Relaxed structures: AgTlO2

In AgTlO2, a fraction x of the Tl atoms was replaced by Bi. Every composition used one cell of 12 atoms with 3 of these sites, and the atoms and the lattice relaxed.

AgTlO2 (C2/m), relaxed in r2SCAN (our DFT code):
{"group": "C2/m", "cell": {"a": 5.935, "b": 3.427, "c": 6.7, "beta": 107.21}, "sites": [["Ag", "2d", 0, 0.5, 0.5], ["O", "4i", 0.1078, 0.5, 0.8236], ["Tl", "2a", 0, 0, 0]]}

AgTlO2 (C2/m), relaxed in PBEsol (our DFT code):
{"group": "C2/m", "cell": {"a": 5.933, "b": 3.424, "c": 6.653, "beta": 107.27}, "sites": [["Ag", "2d", 0, 0.5, 0.5], ["O", "4i", 0.1074, 0.5, 0.8219], ["Tl", "2a", 0, 0, 0]]}

AgTlO2 (C2/m), relaxed in mBEEF (VASP):
{"group": "C2/m", "cell": {"a": 5.993, "b": 3.463, "c": 6.699, "beta": 107.37}, "sites": [["Ag", "2d", 0, 0.5, 0.5], ["O", "4i", 0.1079, 0.5, 0.8238], ["Tl", "2a", 0, 0, 0]]}

AgTlO2 (C2/m), relaxed in r2SCAN+D4 (our DFT code):
{"group": "C2/m", "cell": {"a": 5.908, "b": 3.412, "c": 6.691, "beta": 107.16}, "sites": [["Ag", "2d", 0, 0.5, 0.5], ["O", "4i", 0.1076, 0.5, 0.8231], ["Tl", "2a", 0, 0, 0]]}

AgTlO2 (started in C2/m), relaxed in HSE06 (our DFT code):
{"group": "R-3m", "cell": {"a": 3.429, "c": 19.095}, "sites": [["Ag", "3b", 0, 0, 0.5], ["O", "6c", 0, 0, 0.3912], ["Tl", "3a", 0, 0, 0]]}

Ag3Tl2BiO6 (C2/m), relaxed in PBEsol (our DFT code):
{"group": "C2/m", "cell": {"a": 6.059, "b": 10.485, "c": 6.644, "beta": 107.6}, "sites": [["Ag", "2d", 0, 0.5, 0.5], ["Ag", "4h", 0, 0.179, 0.5], ["Bi", "2a", 0, 0, 0], ["O", "4i", 0.1037, 0.5, 0.8234], ["O", "8j", 0.1097, 0.1697, 0.8231], ["Tl", "4g", 0, 0.3334, 0]]}

Ag3Tl2BiO6 (C2/m), relaxed in mBEEF (VASP):
{"group": "C2/m", "cell": {"a": 6.121, "b": 10.588, "c": 6.694, "beta": 107.67}, "sites": [["Ag", "2d", 0, 0.5, 0.5], ["Ag", "4h", 0, 0.1755, 0.5], ["Bi", "2a", 0, 0, 0], ["O", "4i", 0.1048, 0.5, 0.8252], ["O", "8j", 0.11, 0.1691, 0.8249], ["Tl", "4g", 0, 0.3334, 0]]}

Ag3Tl2BiO6 (C2/m), relaxed in r2SCAN+D4 (our DFT code):
{"group": "C2/m", "cell": {"a": 6.038, "b": 10.452, "c": 6.683, "beta": 107.39}, "sites": [["Ag", "2d", 0, 0.5, 0.5], ["Ag", "4h", 0, 0.1791, 0.5], ["Bi", "2a", 0, 0, 0], ["O", "4i", 0.1027, 0.5, 0.8242], ["O", "8j", 0.1108, 0.1702, 0.8239], ["Tl", "4g", 0, 0.3334, 0]]}

Ag3TlBi2O6 (C2/m), unstable to distortion according to a learned potential, relaxed in PBEsol (our DFT code):
{"group": "C2/m", "cell": {"a": 6.188, "b": 10.715, "c": 6.64, "beta": 108.04}, "sites": [["Ag", "2d", 0, 0.5, 0.5], ["Ag", "4h", 0, 0.1527, 0.5], ["Bi", "4g", 0, 0.3336, 0], ["O", "4i", 0.1146, 0.5, 0.8232], ["O", "8j", 0.1035, 0.1599, 0.8231], ["Tl", "2a", 0, 0, 0]]}

Ag3TlBi2O6 (C2/m), unstable to distortion according to a learned potential, relaxed in r2SCAN+D4 (our DFT code):
{"group": "C2/m", "cell": {"a": 6.167, "b": 10.688, "c": 6.683, "beta": 107.79}, "sites": [["Ag", "2d", 0, 0.5, 0.5], ["Ag", "4h", 0, 0.1531, 0.5], ["Bi", "4g", 0, 0.3336, 0], ["O", "4i", 0.1153, 0.5, 0.8238], ["O", "8j", 0.1035, 0.1596, 0.8236], ["Tl", "2a", 0, 0, 0]]}

Ag3TlBi2O6 (C2/m), unstable to distortion according to a learned potential, relaxed in HSE06 (our DFT code):
{"group": "C2/m", "cell": {"a": 6.208, "b": 10.751, "c": 6.671, "beta": 107.9}, "sites": [["Ag", "2d", 0, 0.5, 0.5], ["Ag", "4h", 0, 0.1554, 0.5], ["Bi", "4g", 0, 0.3339, 0], ["O", "4i", 0.1162, 0.5, 0.826], ["O", "8j", 0.1043, 0.1592, 0.826], ["Tl", "2a", 0, 0, 0]]}

AgBiO2 (R-3m), relaxed in HSE06 (our DFT code):
{"group": "R-3m", "cell": {"a": 3.658, "c": 19.062}, "sites": [["Ag", "3b", 0, 0, 0.5], ["Bi", "3a", 0, 0, 0], ["O", "6c", 0, 0, 0.3918]]}
